Relaxed structures from a DFT study of the Ga vacancy at the threading screw (c-type) dislocation in GaN (P63mc)

They can include metastable forms and reference structures, such as a clean host or a free molecule. Learned potentials proposed many of the starting structures, and made any amorphous part.

The defect in the dipole's cell (Ga335N336, charge -3, net moment 0.2 μB), relaxed in r2SCAN:
671
Lattice="17.5781 -19.2567 2.5678 20.6375 19.2567 -2.5087 0 0 10.3674" pbc="T T T"
N 15.365 13.297 -1.361
N 16.959 10.533 -1.325
N 23.301 10.571 -1.31
N 24.883 13.334 -1.296
N 20.129 10.552 -1.239
N 18.528 13.315 -1.174
N 21.704 13.329 -1.157
N 23.273 16.096 -0.989
Ga 13.752 8.69 -0.906
Ga 26.518 8.728 -0.911
N 20.09 16.088 -0.936
Ga 15.336 11.452 -0.781
Ga 15.354 5.94 -0.654
Ga 24.929 5.986 -0.708
Ga 16.942 8.699 -0.676
Ga 23.326 8.729 -0.679
Ga 24.917 11.478 -0.741
Ga 20.137 8.712 -0.599
Ga 18.525 11.461 -0.608
Ga 21.72 11.473 -0.597
Ga 18.555 5.954 -0.511
Ga 21.751 5.962 -0.525
Ga 16.911 14.211 -0.548
Ga 20.106 14.216 -0.451
Ga 23.306 14.223 -0.51
Ga 23.392 3.206 -0.372
N 4.234 3.234 -0.252
Ga 16.978 3.203 -0.328
Ga 20.183 3.209 -0.287
Ga 18.48 16.959 -0.227
Ga 21.679 16.965 -0.22
Ga 12.208 0.459 0.024
Ga 15.409 0.462 -0.007
Ga 18.617 0.463 0
Ga 21.841 0.469 0
N 32.799 3.227 -0.012
N 7.484 3.222 0.054
N 9.262 0.376 0.232
Ga 2.615 2.284 0.231
Ga 23.439 -2.258 0.376
Ga 5.816 2.282 0.35
Ga 34.425 2.263 0.378
N 31.223 5.972 0.449
N 28.264 -3.259 0.493
Ga 13.838 -2.283 0.481
N 9.049 5.941 0.503
Ga 26.636 -2.223 0.597
Ga 31.226 2.229 0.619
N 29.569 3.196 0.592
N 10.62 8.692 0.703
N 29.652 8.737 0.712
Ga 25.001 -5.01 0.786
N 8.946 -3.143 0.771
N 10.737 3.208 0.803
Ga 32.853 5.013 0.828
N 7.424 -5.919 0.91
Ga 12.247 -5.019 0.902
Ga 10.636 -2.243 0.934
Ga 9.047 2.38 0.862
Ga 7.39 5.024 0.87
N 28.06 5.971 0.881
N 12.226 5.936 0.975
N 13.795 8.69 1.05
N 26.481 8.737 1.045
Ga 10.649 -7.765 1.129
Ga 26.567 -7.796 1.087
Ga 28.144 -5.032 1.207
N 31.359 -3.181 1.189
N 24.904 5.957 1.247
Ga 8.984 7.771 1.153
N 15.38 11.45 1.174
N 24.891 11.5 1.214
N 5.801 -3.162 1.312
N 26.51 3.16 1.269
Ga 29.689 4.992 1.265
N 15.38 5.914 1.303
N 16.964 8.688 1.279
N 23.309 8.725 1.275
N 18.543 11.467 1.346
Ga 9.06 -4.982 1.355
N 29.441 -0.341 1.397
N 13.815 3.129 1.44
Ga 10.584 5.017 1.39
N 18.561 5.929 1.445
N 21.739 5.943 1.43
N 20.137 8.707 1.356
N 21.715 11.483 1.357
N 16.955 14.23 1.406
N 23.295 14.253 1.445
Ga 7.472 -7.768 1.484
Ga 29.738 -7.804 1.464
N 34.489 -3.172 1.547
Ga 12.165 7.778 1.543
Ga 28.109 7.792 1.513
N 20.12 14.238 1.504
Ga 29.688 -2.28 1.58
N 16.991 3.158 1.629
N 23.358 3.169 1.585
Ga 31.307 -5.037 1.713
N 7.157 -0.372 1.662
Ga 28.097 2.124 1.67
N 20.176 3.17 1.67
Ga 13.751 10.531 1.664
Ga 26.516 10.563 1.7
N 18.52 16.994 1.727
N 21.693 17 1.735
Ga 5.867 -5.03 1.778
N 4.148 -0.391 1.806
Ga 26.538 5.025 1.755
Ga 15.349 7.776 1.847
Ga 24.93 7.802 1.824
Ga 7.388 -2.254 1.885
N 0.997 -0.409 1.857
N 32.818 -0.397 1.882
N 36.026 -0.41 1.93
N 15.432 0.387 1.949
N 25.042 0.37 1.934
Ga 13.758 5.019 1.871
Ga 16.939 10.531 1.905
Ga 23.326 10.559 1.919
Ga 15.338 13.273 1.87
Ga 24.917 13.318 1.931
N 12.26 0.278 1.981
N 28.301 0.266 2.02
N 18.617 0.41 1.957
N 21.817 0.411 1.959
Ga 18.546 7.787 1.998
Ga 21.741 7.797 1.991
Ga 20.13 10.546 1.991
Ga 12.24 2.212 2.057
Ga 16.961 5.034 2.097
Ga 23.355 5.041 2.056
Ga 18.52 13.292 2.056
Ga 21.716 13.304 2.071
Ga 4.233 -2.281 2.186
Ga 32.857 -2.302 2.188
N 2.602 2.348 2.188
Ga 24.978 2.274 2.226
Ga 20.16 5.042 2.153
Ga 23.303 16.058 2.237
N 15.38 -16.031 2.301
N 18.593 -16.028 2.25
N 17.032 -2.34 2.277
N 20.227 -2.332 2.258
N 23.433 -2.337 2.337
Ga 8.804 0.34 2.308
Ga 15.398 2.282 2.317
N 34.414 2.332 2.337
N 5.79 2.375 2.3
Ga 20.1 16.045 2.29
N 13.847 -2.366 2.433
Ga 18.589 2.293 2.391
Ga 21.786 2.296 2.377
N 16.993 -13.292 2.497
N 20.203 -13.29 2.509
N 18.623 -5.073 2.483
N 21.821 -5.068 2.533
N 13.784 -13.287 2.64
N 18.605 -10.551 2.603
N 17.014 -7.813 2.627
N 20.215 -7.81 2.616
N 15.426 -5.081 2.581
N 26.659 -2.402 2.588
Ga 2.579 0.458 2.589
Ga 5.707 0.47 2.582
N 31.176 2.335 2.605
N 23.418 -13.297 2.691
N 15.401 -10.551 2.676
N 21.812 -10.552 2.684
N 25.017 -5.071 2.742
Ga 17.031 -0.455 2.698
Ga 26.646 -0.495 2.741
Ga 20.224 -0.448 2.694
Ga 23.434 -0.439 2.712
Ga 31.184 0.415 2.658
Ga 34.413 0.432 2.69
Ga 37.617 0.449 2.669
Ga 16.991 -16.977 2.802
N 13.814 -7.813 2.788
N 23.415 -7.811 2.757
Ga 13.86 -0.464 2.755
N 8.953 2.262 2.816
N 7.416 5.053 2.824
N 32.825 5.051 2.783
N 25.014 -10.56 2.919
N 12.198 -10.532 2.896
N 12.235 -5.09 2.855
N 10.681 -2.424 2.894
N 26.605 -7.811 3.043
Ga 18.637 -3.2 2.976
Ga 21.83 -3.189 3.011
Ga 4.188 3.206 2.974
Ga 15.401 -14.232 3.116
Ga 18.595 -14.226 3.056
Ga 21.785 -14.226 3.145
N 10.608 -7.768 3.087
Ga 15.457 -3.21 3.065
Ga 10.723 -0.536 3.106
N 9.028 7.757 3.111
Ga 17.01 -11.475 3.231
Ga 20.198 -11.47 3.238
Ga 17.037 -5.96 3.201
Ga 20.221 -5.951 3.181
N 28.213 -5.071 3.161
Ga 25.023 -3.181 3.192
Ga 32.808 3.151 3.197
N 29.621 5.035 3.225
Ga 15.431 -8.721 3.335
Ga 18.616 -8.714 3.254
Ga 21.8 -8.711 3.323
Ga 23.403 -5.947 3.313
N 9.007 -4.991 3.316
Ga 7.37 3.172 3.266
Ga 13.82 -11.473 3.375
Ga 23.382 -11.474 3.403
N 7.428 -7.751 3.442
N 29.786 -7.81 3.421
Ga 13.858 -5.972 3.379
Ga 12.308 -3.239 3.361
N 10.628 4.969 3.351
Ga 24.978 -8.717 3.542
N 29.893 -2.349 3.505
N 12.206 7.744 3.501
N 28.062 7.801 3.472
Ga 12.237 -8.705 3.559
Ga 26.569 -5.955 3.618
N 13.788 10.517 3.619
Ga 10.641 -11.473 3.659
Ga 10.654 -5.933 3.718
N 31.39 -5.057 3.67
N 5.835 -4.98 3.737
Ga 28.186 -3.22 3.741
N 27.898 2.263 3.713
N 26.446 5.059 3.71
Ga 8.978 5.917 3.727
Ga 31.268 5.933 3.666
N 26.481 10.571 3.656
N 7.421 -2.176 3.844
Ga 29.58 3.182 3.781
N 13.802 4.979 3.829
N 15.379 7.757 3.802
N 24.887 7.813 3.778
N 15.369 13.288 3.823
Ga 9.058 -8.696 3.885
Ga 28.149 -8.722 3.88
N 21.721 7.794 3.945
Ga 10.572 8.69 3.929
Ga 29.695 8.716 3.939
N 16.96 10.53 3.859
N 20.129 10.554 3.945
N 23.302 10.569 3.873
N 24.884 13.333 3.887
Ga 9.077 -3.165 3.975
N 12.251 2.171 4.002
Ga 10.573 3.134 3.998
N 23.305 5.031 4.011
N 18.552 7.776 3.952
N 18.527 13.318 4.011
N 21.705 13.329 4.027
Ga 29.737 -5.971 4.059
Ga 7.472 -5.93 4.137
N 32.946 -2.261 4.145
N 4.24 -2.236 4.142
N 16.974 5.006 4.052
N 20.144 5.022 4.107
Ga 28.097 5.962 4.114
N 24.857 2.251 4.178
Ga 12.158 5.924 4.201
N 20.093 16.089 4.247
N 23.274 16.096 4.195
N 15.396 2.241 4.271
N 18.571 2.259 4.345
N 21.734 2.265 4.331
Ga 13.75 8.692 4.277
Ga 26.517 8.726 4.273
Ga 15.338 11.448 4.404
Ga 24.917 11.477 4.442
Ga 31.316 -3.267 4.468
Ga 5.885 -3.176 4.536
N 2.628 0.497 4.543
N 5.838 0.528 4.516
Ga 26.471 3.262 4.491
Ga 15.351 5.942 4.529
Ga 24.919 5.988 4.473
Ga 16.941 8.699 4.508
Ga 23.325 8.729 4.504
N 31.343 0.471 4.639
N 34.485 0.487 4.648
N 37.654 0.489 4.625
Ga 20.134 8.715 4.585
Ga 18.524 11.463 4.576
Ga 21.72 11.473 4.586
Ga 16.907 14.217 4.634
Ga 29.877 -0.81 4.748
N 13.789 -0.512 4.712
N 16.996 -0.493 4.654
N 20.185 -0.486 4.65
N 23.352 -0.486 4.669
N 26.47 -0.495 4.701
Ga 13.755 3.191 4.662
Ga 18.55 5.957 4.673
Ga 21.742 5.969 4.658
Ga 20.106 14.218 4.733
Ga 23.306 14.223 4.674
N 16.983 -16.92 4.759
Ga 34.484 -3.221 4.773
Ga 28.063 0.565 4.806
Ga 23.342 3.224 4.814
N 18.614 -3.228 4.931
Ga 7.5 -0.407 4.9
N 4.236 3.235 4.932
Ga 16.969 3.205 4.855
Ga 20.162 3.215 4.897
N 18.593 -14.179 5.011
N 15.405 -3.233 5.022
N 21.817 -3.226 4.968
Ga 4.244 -0.451 5.038
Ga 18.484 16.962 4.96
Ga 21.68 16.965 4.964
N 15.39 -14.187 5.071
N 21.791 -14.172 5.099
N 20.221 -5.967 5.136
Ga 1.035 -0.462 5.086
Ga 32.886 -0.484 5.115
N 10.467 -0.411 5.088
N 17.001 -11.447 5.185
N 20.204 -11.443 5.191
N 18.612 -8.707 5.207
N 17.013 -5.969 5.156
N 25.024 -3.217 5.152
Ga 36.061 -0.473 5.158
Ga 12.205 0.459 5.208
Ga 15.401 0.462 5.177
Ga 18.596 0.464 5.185
Ga 21.78 0.473 5.188
Ga 24.943 0.492 5.164
N 7.484 3.223 5.237
N 32.806 3.222 5.157
N 13.796 -11.452 5.33
N 15.405 -8.708 5.29
N 21.816 -8.709 5.278
N 13.801 -5.961 5.336
N 23.426 -5.968 5.27
N 12.173 -3.205 5.325
N 23.406 -11.458 5.357
N 9.261 0.376 5.416
Ga 2.618 2.285 5.415
Ga 15.382 -16.07 5.525
Ga 18.58 -16.056 5.477
N 12.199 -8.699 5.516
N 25.012 -8.732 5.498
Ga 17.023 -2.285 5.506
Ga 20.215 -2.28 5.486
Ga 5.818 2.282 5.534
N 10.603 -11.461 5.616
N 26.613 -5.987 5.572
Ga 23.404 -2.263 5.565
Ga 34.437 2.267 5.56
N 31.227 5.977 5.623
Ga 16.995 -13.309 5.725
Ga 20.184 -13.301 5.737
N 10.591 -5.932 5.678
Ga 18.622 -5.035 5.713
N 28.204 -3.229 5.671
Ga 13.835 -2.285 5.665
N 29.573 3.227 5.735
N 9.049 5.944 5.686
Ga 18.603 -10.548 5.832
N 9.017 -8.694 5.842
N 28.195 -8.744 5.837
Ga 20.209 -7.788 5.845
Ga 15.434 -5.038 5.811
Ga 21.812 -5.026 5.762
Ga 26.587 -2.218 5.821
Ga 31.241 2.264 5.808
Ga 13.804 -13.321 5.863
Ga 23.371 -13.31 5.916
Ga 15.414 -10.554 5.905
Ga 21.791 -10.546 5.913
Ga 17.02 -7.794 5.856
N 10.62 8.696 5.886
N 29.651 8.738 5.896
Ga 13.832 -7.792 6.018
Ga 23.396 -7.785 5.986
N 29.786 -5.976 6.013
Ga 24.995 -5.008 5.967
N 8.946 -3.145 5.955
Ga 9.048 2.38 6.047
N 10.736 3.209 5.986
Ga 32.857 5.017 6.008
Ga 24.976 -10.561 6.147
Ga 12.23 -10.549 6.121
N 7.424 -5.921 6.094
Ga 12.245 -5.022 6.086
Ga 10.635 -2.244 6.118
Ga 7.391 5.025 6.054
N 28.053 5.976 6.069
N 12.226 5.938 6.158
N 13.793 8.694 6.233
N 26.478 8.742 6.228
Ga 10.647 -7.771 6.313
Ga 26.565 -7.792 6.271
Ga 8.985 7.773 6.337
Ga 28.143 -4.999 6.379
N 31.371 -3.21 6.427
N 26.418 3.233 6.423
N 24.883 5.983 6.426
N 15.377 11.456 6.359
N 24.889 11.502 6.398
Ga 9.059 -4.984 6.539
N 5.802 -3.163 6.495
Ga 29.704 5.022 6.45
N 15.378 5.916 6.486
N 16.961 8.691 6.463
N 20.133 8.711 6.539
N 23.302 8.735 6.457
N 18.54 11.471 6.53
N 21.711 11.488 6.54
Ga 29.732 -7.797 6.646
N 13.813 3.13 6.624
Ga 10.584 5.018 6.574
N 18.557 5.932 6.629
N 21.73 5.95 6.613
N 16.95 14.238 6.589
N 23.293 14.255 6.629
Ga 7.472 -7.771 6.668
N 34.497 -3.162 6.73
Ga 12.164 7.78 6.727
Ga 28.108 7.8 6.699
N 20.116 14.242 6.687
Ga 29.78 -2.03 6.842
N 7.157 -0.373 6.846
N 16.988 3.159 6.813
N 23.334 3.183 6.772
Ga 13.748 10.537 6.846
Ga 31.308 -5.049 6.912
N 28.139 0.456 6.939
Ga 28.076 2.397 6.926
N 20.167 3.174 6.854
Ga 26.515 10.567 6.885
N 18.514 16.998 6.914
N 21.689 17.002 6.919
Ga 5.867 -5.031 6.962
N 0.998 -0.408 7.042
N 4.149 -0.391 6.99
Ga 26.509 5.069 6.962
Ga 15.347 7.778 7.03
Ga 24.921 7.818 7.011
Ga 7.388 -2.255 7.069
N 32.795 -0.36 7.086
N 36.026 -0.406 7.118
N 15.429 0.388 7.134
N 18.612 0.411 7.142
N 21.805 0.416 7.147
N 25.01 0.408 7.131
Ga 13.758 5.02 7.055
Ga 16.936 10.534 7.088
Ga 23.322 10.565 7.103
Ga 15.332 13.283 7.052
Ga 24.916 13.321 7.115
N 12.258 0.278 7.166
Ga 12.239 2.212 7.241
Ga 23.346 5.053 7.244
Ga 18.543 7.789 7.182
Ga 21.737 7.803 7.176
Ga 20.128 10.55 7.174
Ga 18.515 13.297 7.238
Ga 16.959 5.035 7.281
Ga 20.156 5.044 7.338
Ga 21.713 13.308 7.255
N 18.597 -16.026 7.433
Ga 4.233 -2.281 7.37
N 20.223 -2.329 7.443
Ga 32.861 -2.288 7.369
N 2.606 2.348 7.371
Ga 24.96 2.308 7.43
Ga 23.301 16.059 7.421
N 15.386 -16.029 7.482
N 17.03 -2.34 7.461
N 23.424 -2.322 7.523
Ga 8.804 0.34 7.492
Ga 15.397 2.282 7.501
N 34.436 2.347 7.519
N 5.792 2.375 7.484
Ga 20.095 16.049 7.474
N 13.846 -2.366 7.617
N 29.294 -0.067 7.615
Ga 18.586 2.294 7.576
Ga 21.777 2.301 7.565
N 16.994 -13.291 7.68
N 20.205 -13.288 7.692
N 18.622 -5.072 7.667
N 21.821 -5.064 7.718
N 13.785 -13.289 7.82
N 18.606 -10.55 7.786
N 17.014 -7.813 7.81
N 20.216 -7.808 7.8
N 15.426 -5.081 7.765
N 26.649 -2.303 7.784
Ga 2.58 0.458 7.774
Ga 5.707 0.47 7.766
N 31.243 2.462 7.777
N 23.419 -13.295 7.874
N 15.401 -10.551 7.859
N 21.813 -10.549 7.868
N 23.417 -7.802 7.941
N 25.021 -5.047 7.924
Ga 13.858 -0.463 7.94
Ga 17.029 -0.455 7.883
Ga 20.222 -0.446 7.882
Ga 23.434 -0.425 7.912
Ga 34.411 0.446 7.88
Ga 37.618 0.451 7.855
Ga 31.212 0.571 7.937
Ga 16.996 -16.976 7.984
N 13.814 -7.813 7.971
N 12.234 -5.09 8.039
Ga 26.671 -0.362 8.023
N 8.954 2.262 8
N 7.417 5.053 8.008
N 32.855 5.097 7.963
N 25.014 -10.556 8.103
N 12.199 -10.531 8.077
N 10.68 -2.424 8.078
Ga 18.597 -14.225 8.24
N 26.605 -7.801 8.228
Ga 15.457 -3.21 8.249
Ga 18.636 -3.199 8.16
Ga 21.829 -3.184 8.196
Ga 4.19 3.207 8.158
Ga 15.404 -14.23 8.299
Ga 21.786 -14.225 8.329
N 10.608 -7.767 8.27
N 28.21 -5.046 8.34
Ga 10.722 -0.536 8.29
N 9.029 7.757 8.295
Ga 17.011 -11.473 8.414
Ga 20.199 -11.468 8.421
Ga 18.617 -8.713 8.437
Ga 17.037 -5.96 8.384
Ga 20.222 -5.949 8.365
Ga 25.033 -3.149 8.37
Ga 32.863 3.211 8.393
N 29.667 5.103 8.404
Ga 15.431 -8.72 8.518
Ga 21.803 -8.707 8.506
Ga 23.408 -5.936 8.495
N 9.006 -4.991 8.5
Ga 12.307 -3.239 8.545
Ga 7.371 3.172 8.45
N 10.63 4.968 8.535
Ga 13.821 -11.472 8.556
Ga 23.383 -11.472 8.586
N 29.782 -7.799 8.604
N 7.427 -7.749 8.626
Ga 13.858 -5.972 8.562
Ga 12.238 -8.703 8.742
Ga 24.979 -8.712 8.725
N 12.208 7.743 8.685
N 28.066 7.815 8.655
Ga 10.645 -11.466 8.841
Ga 26.569 -5.941 8.794
N 29.863 -2.252 8.816
N 28.026 2.448 8.782
N 13.792 10.515 8.802
N 26.48 10.574 8.841
Ga 10.654 -5.932 8.902
N 5.834 -4.979 8.92
N 31.381 -5.045 8.865
Ga 28.199 -3.194 8.887
N 26.453 5.076 8.909
Ga 8.979 5.917 8.91
Ga 31.299 5.973 8.856
N 7.42 -2.176 9.028
Ga 29.654 3.254 8.992
N 13.805 4.979 9.013
N 15.381 7.755 8.986
N 24.886 7.818 8.965
Ga 9.058 -8.694 9.069
Ga 28.149 -8.717 9.063
N 18.554 7.775 9.136
N 21.724 7.79 9.13
Ga 10.573 8.688 9.113
Ga 29.7 8.725 9.122
Ga 29.731 -5.959 9.244
Ga 9.076 -3.165 9.159
N 12.255 2.171 9.186
Ga 10.576 3.134 9.183
N 16.978 5.005 9.236
N 23.317 5.024 9.198
Ga 7.471 -5.929 9.321
N 4.238 -2.235 9.326
N 32.946 -2.243 9.318
N 20.151 5.018 9.292
Ga 28.111 5.97 9.289
N 24.938 2.254 9.379
Ga 12.16 5.923 9.385
N 15.403 2.241 9.455
N 18.586 2.259 9.531
N 21.766 2.264 9.518
Ga 31.306 -3.226 9.613
Ga 5.883 -3.176 9.72
Ga 29.404 -0.409 9.695
N 2.622 0.496 9.727
N 5.836 0.528 9.7
Ga 26.588 3.23 9.669
N 17.01 -0.49 9.839
N 20.221 -0.48 9.838
N 34.437 0.486 9.835
N 37.637 0.488 9.81
Ga 13.759 3.19 9.846
N 16.993 -16.919 9.941
N 13.794 -0.51 9.896
N 23.451 -0.47 9.867
N 31.23 0.501 9.863
Ga 34.474 -3.211 9.955
N 26.763 -0.492 9.952
N 18.624 -3.223 10.116
Ga 7.5 -0.407 10.084
N 18.598 -14.178 10.195
N 15.41 -3.23 10.206
N 21.839 -3.217 10.154
Ga 4.24 -0.451 10.222
N 15.402 -14.18 10.255
N 21.794 -14.172 10.283
N 17.018 -5.964 10.339
N 20.227 -5.962 10.32
N 25.057 -3.223 10.332
Ga 1.025 -0.46 10.269
Ga 32.801 -0.478 10.28
Ga 36.032 -0.468 10.338
N 10.468 -0.41 10.272
Ga 25.145 0.454 10.335
N 17.006 -11.442 10.368
N 20.207 -11.441 10.375
N 18.615 -8.703 10.391
N 23.407 -11.457 10.541
N 13.808 -11.433 10.512
N 15.41 -8.7 10.473
N 21.819 -8.708 10.461
N 13.805 -5.956 10.519
N 23.433 -5.967 10.452
N 12.175 -3.202 10.508
Ga 15.398 -16.062 10.71
Ga 18.585 -16.055 10.661
N 12.205 -8.687 10.698
N 25.014 -8.731 10.682
Ga 17.03 -2.283 10.689
Ga 20.231 -2.276 10.669
N 10.617 -11.43 10.797
N 26.62 -5.987 10.753
Ga 17.004 -13.304 10.909
Ga 20.187 -13.3 10.921
N 10.592 -5.927 10.862
Ga 18.627 -5.031 10.896
Ga 21.82 -5.022 10.945
Ga 13.828 -13.296 11.05
Ga 18.607 -10.545 11.016
N 9.018 -8.686 11.025
N 28.198 -8.745 11.02
Ga 17.025 -7.789 11.04
Ga 20.212 -7.785 11.029
Ga 15.437 -5.035 10.995
Ga 23.373 -13.309 11.1
Ga 15.423 -10.544 11.089
Ga 21.793 -10.545 11.096
Ga 13.837 -7.785 11.201
Ga 23.398 -7.784 11.169
N 29.792 -5.985 11.199
Ga 24.977 -10.562 11.33
Ga 12.241 -10.532 11.306
